Relaxed point defects in SrHfGeO5 (C2/c)

Each is one defect in a periodic cell, named by the atoms that it adds and removes. Nearby atoms may have rearranged, and its site needn't be the most stable one. Unless it was free, the lattice is the bulk crystal's, which may come from another functional.

V in place of one Sr atom (Ge10Hf10O50Sr9V, charge +1, atomic moments summing to 1.9 μB), loosely relaxed in HSE06:
80
Lattice="6.4934 4.6574 -6.8767 7.4484 4.6574 6.9051 10.4563 -4.6574 0.0213" pbc="T T T"
Sr 9.248 3.067 -5.156
O 16.261 0.973 -5.107
Ge 12.841 1.772 -5.104
V 16.213 2.786 -4.729
O 4.659 2.781 -4.271
O 11.668 2.74 -4.192
O 13.582 0.564 -4.04
O 9.993 5.311 -4.038
Hf 8.473 0.006 -3.424
Hf 15.459 -0.04 -3.406
Hf 11.936 4.696 -3.43
O 10.383 -0.58 -2.838
O 15.784 2.089 -2.825
O 6.923 4.088 -2.818
O 8.81 1.948 -2.679
O 13.825 4.16 -2.745
O 12.288 6.633 -2.655
Ge 11.213 -1.693 -1.743
O 7.675 -0.731 -1.735
O 14.8 -0.638 -1.682
Sr 11.165 1.59 -1.676
Ge 7.713 2.94 -1.7
Ge 14.695 3.033 -1.721
Ge 21.613 2.951 -1.685
O 11.158 3.992 -1.72
O 18.155 3.987 -1.708
Sr 4.199 1.577 -1.578
Sr 18.16 1.581 -1.577
Sr 14.637 6.276 -1.623
O 10.084 -2.716 -0.844
O 6.582 1.915 -0.792
O 13.635 1.953 -0.801
O 12.103 -0.594 -0.685
O 10.087 6.588 -0.731
O 17.049 6.604 -0.743
O 8.529 4.019 -0.551
O 15.563 4.058 -0.58
O 22.447 4.094 -0.597
O 5.146 -0.732 -0.533
Hf 7.069 -0.01 0.034
Hf 13.939 0.032 0.02
Hf 10.466 4.626 0.033
Hf 17.482 4.705 0.038
O 8.898 0.807 0.356
O 1.907 0.6 0.551
O 15.876 0.633 0.614
O 12.394 5.278 0.593
O 19.438 5.411 0.606
O 14.235 -1.908 0.836
O 17.82 2.745 0.816
O 14.271 7.462 0.821
O 10.867 2.696 0.873
O 7.682 -1.816 1.155
Ge 13.104 -2.949 1.729
O 6.22 0.677 1.712
O 13.149 0.669 1.73
Ge 9.708 1.603 1.684
Ge 16.711 1.711 1.746
Sr 6.256 3.06 1.691
Sr 13.222 3.075 1.732
O 9.727 5.328 1.746
O 16.68 5.321 1.746
Ge 13.203 6.371 1.726
Sr 20.17 3.076 1.761
O 11.836 -1.998 2.6
O 10.336 0.165 2.59
O 8.71 2.629 2.747
O 15.586 2.7 2.699
O 17.521 0.578 2.841
O 14.014 5.27 2.837
Hf 12.352 -0.056 3.414
Hf 8.996 4.64 3.453
O 14.236 -0.677 4.041
O 12.645 1.895 4.135
O 19.775 1.942 4.225
O 10.879 4.125 4.176
Sr 15.171 1.556 5.035
Ge 11.696 2.947 5.213
O 8.164 4.019 5.177
Hf 17.882 0.064 6.857

V in place of one Sr atom (Ge10Hf10O50Sr9V, atomic moments summing to 2.7 μB), loosely relaxed in HSE06:
80
Lattice="6.4934 4.6574 -6.8767 7.4484 4.6574 6.9051 10.4563 -4.6574 0.0213" pbc="T T T"
Sr 9.237 3.075 -5.17
O 16.264 0.857 -5.119
Ge 12.753 1.729 -5.145
O 4.649 2.764 -4.256
O 11.629 2.724 -4.2
O 13.562 0.59 -4.055
O 10.033 5.277 -4.06
Hf 15.46 0.005 -3.451
Hf 8.473 0.008 -3.435
Hf 11.947 4.671 -3.428
O 10.386 -0.572 -2.837
O 6.919 4.081 -2.83
O 13.837 4.118 -2.767
O 8.814 1.95 -2.676
O 15.812 2.039 -2.731
O 12.291 6.62 -2.652
O 7.665 -0.682 -1.75
Ge 11.212 -1.695 -1.744
O 14.771 -0.627 -1.706
Sr 4.236 1.601 -1.679
Ge 7.711 2.95 -1.71
Ge 14.687 2.998 -1.714
Ge 21.642 2.96 -1.672
O 11.176 3.984 -1.71
O 18.143 3.982 -1.709
Sr 11.152 1.586 -1.647
Sr 18.158 1.575 -1.603
Sr 14.636 6.276 -1.637
O 10.087 -2.732 -0.869
O 6.587 1.939 -0.784
O 13.603 1.946 -0.785
O 17.054 6.604 -0.756
O 12.084 -0.61 -0.656
O 10.09 6.596 -0.741
O 5.076 -0.634 -0.57
O 8.536 4.028 -0.566
O 15.519 4.056 -0.57
O 22.469 4.067 -0.555
Hf 10.439 -4.581 -0.002
Hf 7.038 -0.022 0.029
Hf 13.949 0.015 0.004
Hf 10.461 4.64 0.03
Hf 17.439 4.678 0.033
O 8.895 0.738 0.436
O 1.928 0.617 0.55
O 15.872 0.626 0.609
O 12.384 5.281 0.6
O 19.353 5.302 0.631
O 7.413 -1.926 0.833
O 14.289 -1.917 0.812
O 17.792 2.73 0.813
O 14.289 7.437 0.812
O 10.849 2.709 0.852
O 6.241 0.669 1.73
O 13.184 0.673 1.732
Ge 9.709 1.626 1.706
Ge 2.712 1.705 1.696
Sr 6.273 3.056 1.666
Sr 13.221 3.078 1.735
O 9.711 5.329 1.738
O 16.64 5.337 1.73
Ge 13.201 6.377 1.727
Ge 16.687 1.7 1.756
Sr 20.153 3.073 1.766
V 9.92 -1.798 2.222
O 12.003 -1.975 2.658
O 10.441 0.34 2.701
O 8.669 2.657 2.725
O 15.58 2.704 2.708
O 17.514 0.569 2.834
O 14 5.273 2.848
Hf 12.408 -0.016 3.441
Hf 8.968 4.642 3.459
O 14.289 -0.615 4.096
O 10.878 4.1 4.101
O 12.707 1.925 4.189
O 19.773 1.955 4.21
Sr 15.135 1.597 5.215
Ge 11.681 2.971 5.2
O 8.199 4.012 5.192

V in place of one Sr atom (Ge10Hf10O50Sr9V, charge -1, atomic moments summing to 1.8 μB), loosely relaxed in HSE06:
80
Lattice="6.4934 4.6574 -6.8767 7.4484 4.6574 6.9051 10.4563 -4.6574 0.0213" pbc="T T T"
Ge 12.622 1.632 -5.182
Sr 9.23 3.112 -5.184
O 16.325 1.012 -5.097
O 4.674 2.83 -4.263
O 11.624 2.728 -4.194
O 13.621 0.674 -4.078
O 10.038 5.311 -4.048
Hf 15.498 0.068 -3.457
Hf 8.498 0.05 -3.433
Hf 11.954 4.708 -3.426
O 10.442 -0.549 -2.908
O 6.943 4.073 -2.83
O 8.883 1.982 -2.675
O 15.872 2.094 -2.723
O 13.81 4.131 -2.74
O 12.312 6.644 -2.648
Ge 11.253 -1.675 -1.789
Sr 4.356 1.637 -1.753
O 7.84 -0.605 -1.68
O 14.809 -0.558 -1.718
Sr 11.268 1.637 -1.739
Ge 7.756 2.952 -1.697
Ge 14.695 3.012 -1.725
Ge 21.653 2.987 -1.666
O 11.16 4.021 -1.73
O 18.132 4.041 -1.698
Sr 14.704 6.31 -1.706
Sr 18.258 1.621 -1.648
O 10.128 -2.744 -0.965
O 13.631 1.947 -0.796
O 12.091 -0.571 -0.69
O 6.71 1.903 -0.734
O 10.13 6.626 -0.712
O 17.144 6.636 -0.704
O 5.077 -0.466 -0.633
O 8.549 4.077 -0.577
O 15.469 4.088 -0.572
O 22.502 4.113 -0.577
Hf 10.449 -4.531 -0.006
Hf 13.956 0.023 0.018
Hf 7.071 -0.214 0.115
Hf 10.489 4.609 0.058
Hf 17.377 4.64 0.053
O 6.751 -2.248 0.272
O 1.92 0.643 0.594
O 15.863 0.574 0.657
O 12.402 5.299 0.651
O 14.291 -1.908 0.794
O 17.732 2.675 0.767
O 10.867 2.754 0.83
O 14.292 7.485 0.837
O 19.145 5.02 0.937
O 8.631 -0.963 1.245
Ge 9.524 1.563 1.5
Sr 6.357 3.038 1.632
Ge 13.174 -2.914 1.731
O 6.246 0.658 1.722
O 13.222 0.693 1.743
O 9.681 5.315 1.735
O 16.492 5.387 1.69
Ge 16.671 1.679 1.771
Sr 20.154 3.014 1.818
Sr 13.155 3.098 1.78
Ge 13.228 6.407 1.752
V 9.887 -1.675 2.192
O 10.484 0.343 2.648
O 12.017 -1.948 2.699
O 15.581 2.738 2.704
O 8.712 2.69 2.804
O 17.505 0.591 2.886
O 13.974 5.326 2.941
Hf 12.37 0.045 3.437
Hf 9.002 4.603 3.468
O 14.281 -0.608 4.103
O 10.918 4.128 4.098
O 12.741 1.98 4.183
O 19.843 1.981 4.201
Sr 15.218 1.607 5.072
Ge 11.732 3.022 5.221
O 8.262 4.041 5.246

V in place of one Sr atom (Ge10Hf10O50Sr9V, charge -2, atomic moments summing to 2.7 μB), loosely relaxed in HSE06:
80
Lattice="6.4934 4.6574 -6.8767 7.4484 4.6574 6.9051 10.4563 -4.6574 0.0213" pbc="T T T"
Ge 12.79 1.751 -5.356
Sr 9.277 3.029 -5.207
O 16.266 0.831 -5.115
O 4.625 2.755 -4.254
O 13.548 0.573 -4.077
O 11.591 2.671 -4.143
O 10.021 5.224 -4.065
Hf 15.39 0.029 -3.465
Hf 11.942 4.569 -3.47
Hf 8.426 0.011 -3.42
O 10.356 -0.593 -2.862
O 6.893 4.077 -2.806
O 8.775 1.952 -2.714
O 15.819 1.992 -2.668
O 13.819 4.103 -2.735
O 12.272 6.612 -2.68
Ge 11.186 -1.711 -1.757
O 18.012 3.995 -1.76
O 7.654 -0.708 -1.741
O 14.727 -0.668 -1.705
Sr 4.324 1.551 -1.688
Sr 11.127 1.601 -1.712
Sr 18.178 1.575 -1.689
Ge 7.711 2.96 -1.682
Ge 14.656 2.95 -1.712
Ge 21.638 2.953 -1.69
O 11.183 4.002 -1.689
Sr 14.604 6.242 -1.613
O 10.074 -2.817 -0.973
O 13.559 1.888 -0.805
O 6.567 1.974 -0.775
O 12.026 -0.614 -0.66
O 10.082 6.62 -0.737
O 17.062 6.574 -0.73
O 8.555 4.103 -0.604
O 22.473 4.068 -0.586
O 5.123 -0.658 -0.54
O 15.402 3.993 -0.505
Hf 10.425 -4.588 0.012
Hf 13.909 -0.038 -0.006
Hf 10.469 4.679 0.038
Hf 7.272 -0.024 0.119
Hf 17.38 4.609 0.051
O 8.898 1.298 0.169
O 1.915 0.595 0.557
O 12.408 5.318 0.57
O 15.813 0.548 0.652
O 14.262 -1.957 0.811
O 17.728 2.634 0.773
O 19.143 5.061 0.803
O 14.289 7.428 0.831
O 10.95 2.827 0.925
O 8.488 -1.146 1.065
Ge 9.738 1.725 1.642
Sr 13.29 3.074 1.633
O 6.25 0.636 1.729
O 13.169 0.659 1.725
Ge 2.698 1.669 1.714
Sr 6.278 3.001 1.662
O 16.459 5.296 1.693
Ge 13.191 6.383 1.747
Ge 16.653 1.637 1.76
Sr 20.088 3.082 1.849
O 9.709 5.325 1.768
V 9.88 -1.745 2.213
O 10.451 0.415 2.613
O 12.035 -2.009 2.722
O 8.677 2.672 2.734
O 15.569 2.662 2.728
O 17.497 0.534 2.855
O 13.925 5.248 2.891
Hf 12.358 -0.009 3.426
Hf 8.981 4.619 3.492
O 14.249 -0.611 4.114
O 12.709 1.906 4.204
O 19.778 1.948 4.223
O 10.866 4.078 4.162
Sr 15.156 1.578 5.139
O 8.2 3.968 5.209
Ge 11.714 2.954 5.251

V in place of one Sr atom (Ge10Hf10O50Sr9V, charge -3, atomic moments summing to 1.8 μB), loosely relaxed in HSE06:
80
Lattice="6.4934 4.6574 -6.8767 7.4484 4.6574 6.9051 10.4563 -4.6574 0.0213" pbc="T T T"
Ge 12.854 1.812 -5.293
Sr 9.271 3.005 -5.186
O 16.309 0.909 -5.096
O 4.626 2.745 -4.24
O 10.086 5.207 -4.162
O 13.628 0.603 -4.08
O 11.61 2.673 -4.126
Hf 11.954 4.577 -3.469
Hf 15.467 -0.022 -3.422
O 10.306 -0.579 -2.853
O 8.728 1.967 -2.769
O 15.82 1.944 -2.658
O 6.863 4.002 -2.672
O 13.792 4.018 -2.736
O 12.361 6.58 -2.683
Sr 14.917 6.174 -2.099
Ge 11.156 -1.685 -1.759
O 11.07 4.078 -1.772
O 7.659 -0.768 -1.729
O 14.647 -0.626 -1.702
Sr 4.217 1.578 -1.696
Sr 11.094 1.666 -1.704
Ge 14.691 2.939 -1.695
Ge 21.693 2.938 -1.737
Sr 18.165 1.544 -1.621
Ge 7.757 2.855 -1.523
O 18.508 3.933 -1.478
O 10.075 -2.822 -0.965
O 6.427 1.924 -0.774
O 17.111 6.565 -0.754
O 10.124 6.651 -0.77
O 11.981 -0.568 -0.671
O 13.59 1.945 -0.721
O 15.568 4.035 -0.65
O 5.133 -0.624 -0.58
O 22.486 4.082 -0.615
O 8.5 4.159 -0.545
O 8.742 1.484 -0.146
Hf 13.849 -0.007 0.026
Hf 10.449 4.713 0.023
Hf 7.24 0.037 0.055
Hf 17.459 4.632 0.064
O 1.933 0.576 0.513
O 12.391 5.306 0.6
O 15.764 0.566 0.689
O 10.924 2.888 0.681
O 14.214 -1.941 0.781
O 17.724 2.655 0.823
O 19.16 5.191 0.92
O 14.29 7.479 0.923
O 8.727 -0.956 1.106
Ge 9.721 1.667 1.497
O 6.334 0.629 1.732
O 13 0.592 1.749
Ge 2.691 1.648 1.687
Sr 6.182 3.031 1.738
O 16.475 5.275 1.704
Ge 13.191 6.371 1.743
Ge 16.605 1.683 1.77
Sr 13.083 3.036 1.773
Sr 20.127 3.139 1.833
O 9.712 5.407 1.762
V 9.793 -1.737 2.283
O 8.531 2.879 2.563
O 15.478 2.694 2.691
O 12.028 -2.125 2.757
O 17.414 0.628 2.933
O 13.895 5.227 2.899
O 10.349 -0.274 3.356
Hf 8.923 4.647 3.428
Hf 12.309 -0.129 3.517
Hf 15.835 4.685 3.474
O 14.396 -0.681 3.947
O 10.847 4.046 4.111
O 12.695 1.88 4.182
O 19.752 2 4.211
Sr 15.21 1.517 4.991
Ge 11.735 2.967 5.218
O 8.226 3.941 5.199
Hf 17.893 0.033 6.893

Mn in place of one Sr atom (Ge10Hf10MnO50Sr9, charge +3, atomic moments summing to 1.9 μB), loosely relaxed in r2SCAN:
80
Lattice="6.4934 4.6574 -6.8767 7.4484 4.6574 6.9051 10.4563 -4.6574 0.0213" pbc="T T T"
Sr 9.162 3.029 -5.167
Ge 12.756 1.716 -5.103
O 16.152 2.44 -4.759
O 11.626 2.688 -4.152
O 4.658 2.776 -4.239
O 13.727 0.616 -4.116
O 10.086 5.154 -4.128
Hf 11.885 4.669 -3.505
Hf 15.457 -0.06 -3.236
O 14.257 3.768 -3.163
O 10.426 -0.619 -2.926
O 6.956 4.004 -2.943
O 8.904 1.91 -2.677
O 12.32 6.614 -2.71
O 15.958 1.686 -2.315
Ge 11.209 -1.734 -1.789
Sr 4.242 1.525 -1.837
Sr 11.263 1.564 -1.753
Ge 7.789 2.941 -1.777
O 7.775 -0.668 -1.656
O 14.716 -0.747 -1.669
Sr 18.289 1.567 -1.652
Ge 21.689 2.968 -1.703
O 11.582 4.005 -1.667
O 18.129 3.983 -1.671
Sr 14.667 6.174 -1.692
Ge 14.829 2.827 -1.634
O 10.087 -2.837 -0.972
O 13.589 1.904 -0.782
O 6.679 1.968 -0.759
O 10.177 6.574 -0.765
O 12.062 -0.635 -0.708
O 8.695 4.029 -0.72
O 17.016 6.587 -0.738
O 5.028 -0.658 -0.613
O 15.467 4.076 -0.582
O 22.489 4.082 -0.551
Hf 6.844 0.029 -0.087
Hf 10.571 4.64 -0.039
Hf 13.861 -0.042 0.078
Hf 17.439 4.657 0.055
O 19.385 5.342 0.623
O 1.714 0.603 0.737
O 15.746 0.593 0.717
O 10.815 2.603 0.734
O 12.441 5.238 0.651
O 14.261 -2.007 0.778
O 8.883 0.335 0.792
O 17.769 2.709 0.809
O 14.251 7.451 0.807
O 7.406 -1.764 1.007
O 12.943 0.617 1.697
Ge 2.693 1.676 1.736
Ge 9.734 1.671 1.748
Sr 6.182 3.082 1.748
Sr 20.204 3.066 1.712
O 9.79 5.293 1.676
O 16.594 5.306 1.725
O 6.413 0.649 1.794
Ge 16.66 1.697 1.767
Sr 13.21 3.046 1.768
Ge 13.219 6.365 1.769
Mn 8.763 -0.891 2.165
O 8.599 2.689 2.626
O 15.549 2.684 2.747
O 17.53 0.574 2.834
O 12.239 -2.068 2.923
O 10.179 0.333 2.895
O 13.997 5.299 2.958
Hf 8.986 4.662 3.349
Hf 12.414 -0.132 3.481
Hf 15.945 4.635 3.474
O 10.87 4.013 4.013
O 14.357 -0.574 4.071
O 12.714 1.88 4.181
O 19.801 1.908 4.18
Sr 15.142 1.588 5.149
O 8.271 3.914 5.133
Ge 11.634 2.893 5.152
Hf 7.494 4.636 6.672

Mn in place of one Sr atom (Ge10Hf10MnO50Sr9, charge +1, atomic moments summing to 3.8 μB), loosely relaxed in r2SCAN:
80
Lattice="6.4934 4.6574 -6.8767 7.4484 4.6574 6.9051 10.4563 -4.6574 0.0213" pbc="T T T"
O 16.041 1.079 -5.235
Ge 12.735 1.678 -5.092
Sr 9.245 3.086 -5.123
O 11.635 2.745 -4.215
O 4.643 2.802 -4.249
O 10.105 5.294 -4.06
O 13.52 0.6 -3.935
Hf 8.482 0.008 -3.425
Hf 15.46 0.077 -3.367
Hf 12 4.683 -3.407
O 10.418 -0.626 -2.886
O 6.935 4.057 -2.931
O 13.871 4.044 -2.77
O 8.876 1.951 -2.657
O 12.371 6.607 -2.618
O 15.836 1.902 -2.501
Sr 4.271 1.596 -1.756
Sr 11.291 1.595 -1.775
Ge 7.751 2.986 -1.757
Sr 14.821 6.222 -1.817
Ge 11.253 -1.67 -1.731
O 14.765 -0.648 -1.708
Sr 18.208 1.614 -1.694
Ge 21.678 2.946 -1.668
O 11.216 3.992 -1.705
O 7.845 -0.7 -1.649
Ge 14.72 2.974 -1.648
O 18.287 3.999 -1.618
O 6.709 1.93 -0.754
O 10.116 -2.603 -0.666
O 12.09 -0.553 -0.661
O 13.603 1.975 -0.682
O 10.134 6.581 -0.725
O 17.108 6.622 -0.697
O 5.126 -0.623 -0.609
O 8.527 4.104 -0.631
O 15.552 4.103 -0.561
O 22.47 4.089 -0.54
Hf 6.963 0.01 -0.007
Hf 13.96 0.02 0.037
Hf 10.445 4.609 0.015
Hf 13.95 9.279 0.018
Hf 17.453 4.67 0.058
O 14.274 -1.963 0.744
O 1.853 0.579 0.664
O 15.869 0.591 0.661
O 10.709 2.581 0.718
O 12.351 5.222 0.691
O 19.393 5.277 0.653
O 9.05 0.134 0.816
O 17.804 2.72 0.821
O 7.436 -1.977 0.852
O 14.275 7.424 0.857
Mn 9.351 -1.85 1.099
O 13.158 0.637 1.747
O 6.333 0.673 1.749
Ge 2.713 1.718 1.727
Sr 20.187 3.061 1.732
O 9.686 5.312 1.736
Ge 9.718 1.546 1.788
Ge 16.689 1.714 1.76
Sr 13.147 3.043 1.783
Sr 6.155 3.079 1.805
O 16.701 5.344 1.784
Ge 13.175 6.357 1.774
O 8.575 2.669 2.612
O 12.053 -1.958 2.708
O 15.548 2.731 2.684
O 17.474 0.626 2.934
O 13.992 5.29 2.939
O 10.522 0.743 3.119
Hf 8.956 4.627 3.427
Hf 12.392 -0.054 3.464
O 14.382 -0.656 4.024
O 10.857 4.027 4.086
O 12.861 1.938 4.24
O 19.778 1.897 4.281
Sr 15.223 1.539 5.01
Ge 11.725 2.922 5.179
O 8.148 4.02 5.188

Mn in place of one Sr atom (Ge10Hf10MnO50Sr9, charge -1, atomic moments summing to 4 μB), loosely relaxed in r2SCAN:
80
Lattice="6.4934 4.6574 -6.8767 7.4484 4.6574 6.9051 10.4563 -4.6574 0.0213" pbc="T T T"
Ge 12.739 1.715 -5.161
Sr 9.237 3.082 -5.163
O 16.29 0.936 -5.098
O 4.643 2.77 -4.252
O 11.625 2.703 -4.18
O 13.573 0.59 -4.063
O 10.069 5.236 -4.068
Hf 15.468 0.017 -3.451
Hf 11.967 4.654 -3.423
O 10.392 -0.572 -2.853
O 6.935 4.076 -2.853
O 13.859 4.099 -2.758
O 8.825 1.944 -2.682
O 15.825 2.005 -2.652
O 12.31 6.609 -2.646
O 7.649 -0.682 -1.767
Ge 11.213 -1.706 -1.75
O 14.762 -0.616 -1.721
Sr 4.235 1.598 -1.71
Ge 7.71 2.937 -1.711
Ge 14.68 2.978 -1.665
O 11.172 3.979 -1.71
O 18.136 3.98 -1.704
Sr 11.143 1.571 -1.63
Sr 18.165 1.564 -1.594
Ge 21.66 2.948 -1.646
Sr 14.637 6.265 -1.617
O 10.065 -2.762 -0.919
O 6.562 1.938 -0.792
O 12.085 -0.616 -0.65
O 13.565 1.944 -0.736
O 10.083 6.583 -0.726
O 17.042 6.602 -0.743
O 5.047 -0.598 -0.565
O 8.525 4.019 -0.547
O 15.493 4.062 -0.515
O 22.463 4.062 -0.499
Hf 10.443 -4.566 0.013
Hf 7.029 -0.03 0.016
Hf 13.951 0.001 0.009
Hf 10.463 4.622 0.038
Hf 17.428 4.667 0.036
O 8.888 0.769 0.381
O 1.938 0.604 0.543
O 15.885 0.612 0.587
O 12.392 5.272 0.587
O 19.342 5.258 0.63
O 7.339 -1.956 0.734
O 14.339 -1.934 0.78
O 17.8 2.721 0.814
O 14.299 7.445 0.823
O 10.863 2.701 0.854
O 13.204 0.649 1.747
O 6.278 0.652 1.742
Ge 9.706 1.603 1.702
Ge 2.751 1.693 1.693
Sr 6.294 3.05 1.653
Sr 13.211 3.068 1.747
O 9.702 5.313 1.74
O 16.65 5.342 1.738
Ge 13.199 6.378 1.726
Ge 16.684 1.691 1.754
Sr 20.16 3.065 1.762
Mn 9.98 -1.761 2.289
O 12.074 -1.997 2.724
O 10.444 0.271 2.684
O 15.569 2.7 2.706
O 17.501 0.554 2.847
O 8.661 2.635 2.751
O 13.992 5.27 2.861
Hf 12.441 -0.032 3.461
Hf 8.962 4.625 3.464
Hf 15.921 4.658 3.466
O 14.322 -0.608 4.113
O 10.878 4.098 4.08
O 12.71 1.924 4.183
O 19.784 1.947 4.193
Sr 15.128 1.589 5.229
Ge 11.675 2.973 5.203
O 8.189 4.012 5.205

Mn in place of one Sr atom (Ge10Hf10MnO50Sr9, charge +5, atomic moments summing to 3.6 μB), loosely relaxed in r2SCAN:
80
Lattice="6.4934 4.6574 -6.8767 7.4484 4.6574 6.9051 10.4563 -4.6574 0.0213" pbc="T T T"
Sr 9.115 3.055 -5.158
Ge 12.736 1.732 -5.068
O 16.15 2.389 -4.775
O 4.663 2.749 -4.17
O 13.71 0.61 -4.107
O 11.598 2.712 -4.137
O 10.051 5.163 -4.115
Hf 11.872 4.699 -3.528
Hf 8.567 -0.091 -3.304
Hf 15.46 -0.053 -3.216
O 14.275 3.752 -3.186
O 6.97 3.98 -2.971
O 10.492 -0.608 -2.95
O 12.32 6.633 -2.721
O 8.93 1.872 -2.631
O 15.964 1.692 -2.311
Ge 11.231 -1.747 -1.783
Sr 11.336 1.556 -1.762
Ge 7.773 2.916 -1.79
Sr 14.715 6.166 -1.824
O 7.706 -0.686 -1.656
Sr 4.165 1.567 -1.656
Sr 18.289 1.565 -1.703
Ge 21.682 2.964 -1.703
O 11.683 4.025 -1.658
O 18.089 3.991 -1.704
O 14.73 -0.724 -1.64
Ge 14.829 2.834 -1.641
O 10.061 -2.835 -1.017
O 13.606 1.915 -0.762
O 6.669 1.955 -0.764
O 10.173 6.532 -0.795
O 12.072 -0.65 -0.701
O 8.675 4.027 -0.734
O 17.003 6.599 -0.746
O 5.018 -0.672 -0.554
O 15.438 4.104 -0.59
O 22.448 4.079 -0.523
Hf 10.55 4.575 -0.157
Hf 6.829 0.033 -0.043
Hf 17.424 4.654 -0.033
Hf 13.87 -0.029 0.09
O 1.703 0.61 0.715
O 10.806 2.583 0.674
O 19.281 5.358 0.707
O 14.206 7.442 0.75
O 14.261 -2 0.792
O 8.878 0.309 0.78
O 15.733 0.61 0.76
O 17.766 2.76 0.781
O 12.225 5.229 0.871
O 7.392 -1.78 1.011
O 12.911 0.643 1.684
Ge 9.755 1.64 1.711
Ge 2.673 1.688 1.733
Ge 16.692 1.722 1.743
Sr 13.257 3.04 1.743
Sr 6.227 3.107 1.73
Sr 20.193 3.101 1.736
O 9.865 5.286 1.673
O 16.437 5.279 1.705
O 6.403 0.681 1.804
Ge 13.2 6.416 1.767
Mn 8.79 -0.926 2.153
O 8.673 2.687 2.634
O 17.736 0.599 2.65
O 14.227 5.316 2.74
O 15.621 2.648 2.817
O 12.215 -2.048 2.906
O 10.185 0.305 2.87
Hf 12.421 -0.116 3.447
Hf 9.03 4.618 3.446
O 14.337 -0.57 4.089
O 10.909 4.067 4.059
O 12.709 1.889 4.186
O 19.816 1.886 4.198
O 8.219 3.915 5.124
Sr 15.068 1.569 5.226
Ge 11.653 2.902 5.175
Hf 7.45 4.656 6.676

Mn in place of one Sr atom (Ge10Hf10MnO50Sr9, atomic moments summing to 4.7 μB), loosely relaxed in r2SCAN:
80
Lattice="6.4934 4.6574 -6.8767 7.4484 4.6574 6.9051 10.4563 -4.6574 0.0213" pbc="T T T"
Hf 6.496 4.642 -6.857
O 16.145 0.917 -5.178
Ge 12.74 1.694 -5.123
Sr 9.246 3.084 -5.136
O 11.628 2.735 -4.211
O 4.641 2.774 -4.237
O 13.532 0.622 -3.956
O 10.08 5.281 -4.039
Hf 8.483 0.007 -3.429
Hf 15.479 0.078 -3.412
Hf 11.986 4.673 -3.406
O 10.421 -0.622 -2.895
O 6.942 4.038 -2.909
O 13.863 4.045 -2.77
O 8.877 1.945 -2.653
O 12.359 6.603 -2.623
O 15.841 1.897 -2.494
Sr 4.287 1.601 -1.76
Sr 11.283 1.585 -1.77
Sr 14.802 6.234 -1.791
Ge 11.239 -1.694 -1.743
O 7.824 -0.673 -1.667
O 14.758 -0.653 -1.707
Sr 18.219 1.601 -1.719
Ge 7.751 2.971 -1.736
Ge 14.717 2.966 -1.655
Ge 21.676 2.952 -1.669
O 11.202 3.983 -1.704
O 18.267 3.991 -1.632
O 10.108 -2.667 -0.75
O 12.073 -0.577 -0.659
O 6.7 1.929 -0.738
O 13.593 1.969 -0.692
O 10.128 6.586 -0.732
O 17.112 6.618 -0.706
O 5.107 -0.599 -0.617
O 8.53 4.095 -0.613
O 15.538 4.096 -0.56
O 22.475 4.071 -0.533
Hf 6.981 -0.015 0.019
Hf 13.957 0.005 0.016
Hf 10.448 4.62 0.023
Hf 17.449 4.66 0.053
O 1.898 0.581 0.628
O 15.86 0.587 0.666
O 12.359 5.226 0.679
O 19.362 5.245 0.68
O 7.372 -1.99 0.763
O 14.286 -1.96 0.759
O 8.998 0.279 0.805
O 10.74 2.63 0.754
O 17.795 2.713 0.82
O 14.292 7.399 0.839
Mn 9.466 -1.791 1.177
O 13.154 0.635 1.737
O 6.272 0.673 1.744
Ge 2.72 1.712 1.726
O 9.68 5.317 1.735
Ge 9.709 1.6 1.793
Ge 16.681 1.708 1.764
Sr 13.151 3.04 1.784
Sr 6.168 3.076 1.791
Sr 20.182 3.067 1.757
O 16.673 5.347 1.765
Ge 13.184 6.357 1.768
O 8.563 2.698 2.639
O 12.077 -1.956 2.718
O 15.548 2.726 2.693
O 17.476 0.625 2.932
O 13.991 5.28 2.933
O 10.533 0.77 3.105
Hf 8.955 4.637 3.448
Hf 12.394 -0.039 3.459
O 14.383 -0.632 4.038
O 10.871 4.03 4.064
O 12.863 1.943 4.245
O 19.799 1.918 4.252
Sr 15.213 1.56 5.089
Ge 11.725 2.934 5.176
O 8.177 4.011 5.195
